Relaxed crystal structures

Pd3B (P6322), relaxed in r2SCAN:
{"group": "P6_322", "cell": {"a": 5.043, "c": 4.821}, "sites": [["Pd", "6g", 0.3221, 0, 0], ["B", "2c", "1/3", "2/3", 0.25]]}

Pd4B (P4122), relaxed in r2SCAN:
{"group": "P4_122", "cell": {"a": 5.766, "c": 8.192}, "sites": [["Pd", "8d", 0.2531, 0.0033, 0.0038], ["Pd", "8d", 0.2582, 0.5109, 0.0011], ["B", "4a", 0, 0.272, 0]]}

Pd4B (C2/c), relaxed in r2SCAN:
{"group": "C2/c", "cell": {"a": 5.748, "b": 11.533, "c": 4.955, "beta": 124.11}, "sites": [["Pd", "8f", 0.2435, 0.0579, 0.2509], ["Pd", "8f", 0.2463, 0.186, 0.7422], ["B", "4e", 0, 0.6786, 0.25]]}

Pd5B2 (C2/c), relaxed in r2SCAN:
{"group": "C2/c", "cell": {"a": 12.866, "b": 4.96, "c": 5.492, "beta": 97.11}, "sites": [["Pd", "8f", 0.0962, 0.0911, 0.4193], ["Pd", "8f", 0.2121, 0.5707, 0.3149], ["Pd", "4e", 0, 0.5689, 0.25], ["B", "8f", 0.1144, 0.2986, 0.0781]]}

Pd5B (P21/c), relaxed in r2SCAN:
{"group": "P2_1/n", "cell": {"a": 6.415, "b": 8.156, "c": 6.346, "beta": 90.35}, "sites": [["Pd", "4e", 0.8492, 0.1266, 0.0516], ["Pd", "4e", 0.4604, 0.1249, 0.8465], ["Pd", "4e", 0.151, 0.3833, 0.9497], ["Pd", "4e", 0.2542, 0.1259, 0.2553], ["Pd", "4e", 0.0488, 0.1262, 0.6407], ["B", "4e", 0.1602, 0.1334, 0.9442]]}

Pd4B (Fdd2), relaxed in r2SCAN:
{"group": "Fdd2", "cell": {"a": 9.687, "b": 9.923, "c": 5.688}, "sites": [["Pd", "16b", 0.1221, 0.1752, 0.988], ["Pd", "16b", 0.1204, 0.1681, 0.4975], ["B", "8a", 0, 0, 0.0107]]}

Pd6B (Pmn21), relaxed in r2SCAN:
{"group": "Pmn2_1", "cell": {"a": 7.681, "b": 5.355, "c": 4.753}, "sites": [["Pd", "2a", 0, 0.8004, 0.841], ["Pd", "2a", 0, 0.3011, 0.6856], ["Pd", "4b", 0.1776, 0.9315, 0.3417], ["Pd", "4b", 0.1783, 0.4311, 0.19], ["B", "2a", 0, 0.6353, 0.4346]]}

Pd4B (Pm), relaxed in r2SCAN:
{"group": "Pm", "cell": {"a": 5.444, "b": 7.669, "c": 4.788, "beta": 89.57}, "sites": [["Pd", "1a", 0.05, 0, 0.829], ["Pd", "1a", 0.554, 0, 0.6713], ["Pd", "2c", 0.1848, 0.1761, 0.3279], ["Pd", "2c", 0.6853, 0.1774, 0.1779], ["Pd", "1b", 0.9642, 0.5, 0.1652], ["Pd", "1b", 0.464, 0.5, 0.3384], ["Pd", "2c", 0.8243, 0.3217, 0.679], ["Pd", "2c", 0.3244, 0.3205, 0.8263], ["B", "1a", 0.8899, 0, 0.4235], ["B", "1b", 0.1157, 0.5, 0.5733], ["B", "1b", 0.6137, 0.5, 0.9271]]}
